Relaxed surfaces of Zr5In3C (P63/mcm)

Miller indices refer to the conventional cell with roughly a = 8.6 Å, c = 5.8 Å. A slab's termination, or an adsorbate's site, needn't be the most stable one. Unless it was free, the lattice is the bulk crystal's, which may come from another functional.

A (10-10) slab (4 C, 12 In and 20 Zr atoms), relaxed in r2SCAN:
36
Lattice="5.7764 0 0 0 8.5845 0 0 0 28.3916" pbc="T T F"
In 1.444 2.579 7.435
In 4.332 6.006 7.435
Zr 0 0 7.974
Zr 2.888 0 7.974
Zr 4.332 3.376 8.921
Zr 1.444 5.208 8.921
In 4.332 0.846 10.467
Zr 1.444 2.44 10.483
C 0 4.292 10.476
C 2.888 4.292 10.476
Zr 4.332 6.145 10.483
In 1.444 7.739 10.467
Zr 4.332 3.372 12.085
Zr 1.444 5.213 12.085
Zr 0 0 12.96
Zr 2.888 0 12.96
In 1.444 2.577 13.455
In 4.332 6.008 13.455
In 4.332 1.715 14.936
In 1.444 6.869 14.936
Zr 0 4.292 15.432
Zr 2.888 4.292 15.432
Zr 1.444 0.921 16.307
Zr 4.332 7.664 16.307
C 0 0 17.916
C 2.888 0 17.916
Zr 4.332 1.853 17.908
In 1.444 3.447 17.925
In 4.332 5.138 17.925
Zr 1.444 6.732 17.908
Zr 1.444 0.916 19.471
Zr 4.332 7.668 19.471
Zr 0 4.292 20.418
Zr 2.888 4.292 20.418
In 4.332 1.713 20.956
In 1.444 6.871 20.956

A (11-20) slab (6 C, 18 In and 30 Zr atoms), relaxed in r2SCAN:
54
Lattice="5.7764 0 0 0 14.8687 0 0 0 27.2724" pbc="T T F"
In 4.332 2.914 7.493
In 4.332 11.954 7.493
Zr 4.332 0 7.708
In 4.332 7.434 8.42
Zr 1.444 1.575 8.502
Zr 1.444 13.294 8.502
Zr 2.961 4.874 9.255
Zr 5.704 4.874 9.255
Zr 2.961 9.995 9.255
Zr 5.704 9.995 9.255
C 0.002 0 9.383
C 2.886 0 9.383
In 1.444 7.434 10.107
Zr 4.332 1.629 10.342
Zr 4.332 13.239 10.342
In 1.444 2.999 11.07
In 1.444 11.869 11.07
Zr 1.444 0 11.24
Zr 4.332 7.434 11.826
In 4.332 4.471 11.894
In 4.332 10.398 11.894
Zr 1.444 5.837 12.708
Zr 1.444 9.032 12.708
In 4.332 0 12.812
Zr 0 2.502 13.636
Zr 2.888 2.502 13.636
C 0 7.434 13.636
C 2.888 7.434 13.636
Zr 0 12.367 13.636
Zr 2.888 12.367 13.636
In 1.444 0 14.461
Zr 4.332 5.837 14.565
Zr 4.332 9.032 14.565
In 1.444 4.471 15.379
Zr 1.444 7.434 15.447
In 1.444 10.398 15.379
Zr 4.332 0 16.032
In 4.332 2.999 16.202
In 4.332 11.869 16.202
Zr 1.444 1.629 16.931
Zr 1.444 13.239 16.931
In 4.332 7.434 17.165
C 2.891 0 17.889
C 5.774 0 17.889
Zr 0.073 4.874 18.017
Zr 2.815 4.874 18.017
Zr 0.073 9.995 18.017
Zr 2.815 9.995 18.017
Zr 4.332 1.575 18.77
Zr 4.332 13.294 18.77
In 1.444 7.434 18.852
Zr 1.444 0 19.565
In 1.444 2.914 19.779
In 1.444 11.954 19.779

A (21-30) slab (8 C, 24 In and 40 Zr atoms), relaxed in r2SCAN:
72
Lattice="5.7764 0 0 0 22.7123 0 0 0 27.933" pbc="T T F"
In 4.332 18.948 7.488
Zr 4.332 16.062 8.12
In 4.332 13.13 8.407
Zr 1.444 17.761 8.646
Zr 2.895 21.129 8.904
Zr 5.769 21.129 8.904
In 1.444 1.018 9.237
Zr 1.444 14.632 9.151
C 0.006 16.322 9.766
C 2.882 16.322 9.766
In 4.332 4.07 10.242
In 4.332 8.743 10.192
Zr 4.332 18.086 10.447
Zr 2.964 11.446 10.453
Zr 5.701 11.446 10.453
Zr 4.332 1.223 10.922
Zr 4.332 14.874 10.985
In 1.444 19.517 10.98
Zr 1.444 2.965 11.498
Zr 2.953 6.382 11.516
Zr 5.712 6.382 11.516
In 4.332 21.098 11.54
Zr 1.444 16.601 11.603
In 1.444 9.073 11.776
In 1.444 13.616 11.906
Zr 1.444 22.569 12.09
C 2.894 1.616 12.7
C 5.77 1.616 12.7
In 4.332 12.317 12.974
In 4.332 16.906 13.143
Zr 4.332 3.36 13.28
Zr 4.332 9.373 13.455
Zr 0.004 19.491 13.593
Zr 2.884 19.491 13.593
In 1.444 4.924 13.732
Zr 4.332 0.219 13.918
Zr 1.444 11.137 14.015
In 4.332 6.432 14.201
Zr 2.893 14.578 14.34
Zr 5.772 14.578 14.34
Zr 1.444 1.983 14.478
Zr 1.444 7.997 14.653
In 1.444 17.162 14.79
In 1.444 21.751 14.959
C 0.006 9.741 15.233
C 2.882 9.741 15.233
Zr 4.332 11.5 15.843
In 4.332 20.453 16.027
In 4.332 2.283 16.157
Zr 4.332 17.467 16.33
Zr 0.064 4.974 16.417
Zr 2.824 4.974 16.417
Zr 4.332 8.391 16.435
In 1.444 12.971 16.393
Zr 1.444 19.195 16.948
Zr 1.444 10.133 17.011
In 4.332 14.551 16.953
Zr 1.444 15.983 17.486
Zr 0.076 22.623 17.48
Zr 2.812 22.623 17.48
In 1.444 2.614 17.742
In 1.444 7.286 17.691
C 2.894 17.746 18.167
C 5.77 17.746 18.167
In 4.332 10.338 18.696
Zr 4.332 19.436 18.782
Zr 0.007 12.939 19.029
Zr 2.881 12.939 19.029
Zr 4.332 16.308 19.287
In 1.444 20.939 19.526
Zr 1.444 18.006 19.813
In 1.444 15.121 20.445

A (11-22) slab (10 C, 30 In and 50 Zr atoms), relaxed in r2SCAN:
90
Lattice="10.347 0 0 0 14.8687 0 0 0 26.0289" pbc="T T F"
In 6.87 0 7.555
Zr 1.765 1.641 7.951
In 6.189 4.348 8.003
In 6.189 10.521 8.003
Zr 1.765 13.228 7.951
Zr 8.385 2.43 8.134
Zr 8.385 12.439 8.134
Zr 3.214 4.733 8.163
Zr 3.214 10.136 8.163
C 3.19 0 8.257
In 0.311 4.427 8.324
In 0.311 10.442 8.324
Zr 6.162 7.434 8.396
Zr 0.084 7.434 8.518
C 8.228 7.434 8.569
In 9.86 0 8.933
Zr 4.753 1.564 8.988
Zr 4.753 13.305 8.988
In 3.124 7.434 9.498
Zr 8.43 5.728 10.013
Zr 8.43 9.14 10.013
In 2.614 3.03 10.469
Zr 4.785 5.117 10.542
Zr 4.785 9.751 10.542
In 2.614 11.839 10.469
Zr 2.462 0 10.644
Zr 9.968 2.538 10.567
Zr 9.968 12.331 10.567
C 4.79 0 10.667
C 9.986 7.434 10.68
Zr 7.128 0 10.782
In 6.993 2.985 10.757
In 6.993 11.883 10.757
Zr 1.222 5.841 11.296
Zr 1.222 9.027 11.296
In 6.441 7.434 11.475
In 10.032 0 12.179
Zr 4.874 1.614 12.388
Zr 4.874 13.255 12.388
In 9.423 4.448 12.841
In 9.423 10.42 12.841
Zr 9.301 7.434 12.896
C 6.45 0 13.014
Zr 1.276 2.383 13.014
Zr 6.45 4.88 13.014
C 1.276 7.434 13.014
Zr 6.45 9.989 13.014
Zr 1.276 12.485 13.014
Zr 3.598 7.434 13.133
In 3.477 4.448 13.187
In 3.477 10.42 13.187
Zr 8.026 1.614 13.641
Zr 8.026 13.255 13.641
In 2.867 0 13.85
In 6.458 7.434 14.554
Zr 1.33 5.841 14.733
Zr 1.33 9.027 14.733
Zr 5.771 0 15.247
In 5.906 2.985 15.272
C 2.913 7.434 15.349
In 5.906 11.883 15.272
Zr 0.09 0 15.385
C 8.109 0 15.362
Zr 2.931 2.538 15.462
Zr 8.114 5.117 15.487
Zr 8.114 9.751 15.487
Zr 2.931 12.331 15.462
In 10.285 3.03 15.56
In 10.285 11.839 15.56
Zr 4.469 5.728 16.016
Zr 4.469 9.14 16.016
In 9.775 7.434 16.531
Zr 8.146 1.564 17.041
Zr 8.146 13.305 17.041
In 3.039 0 17.096
Zr 2.468 7.434 17.511
C 4.671 7.434 17.459
Zr 6.738 7.434 17.633
In 2.241 4.427 17.705
In 2.241 10.442 17.705
C 9.71 0 17.772
Zr 4.514 2.43 17.895
Zr 9.685 4.733 17.866
Zr 9.685 10.136 17.866
Zr 4.514 12.439 17.895
In 6.711 4.348 18.026
In 6.711 10.521 18.026
Zr 0.787 1.641 18.078
Zr 0.787 13.228 18.078
In 6.03 0 18.474
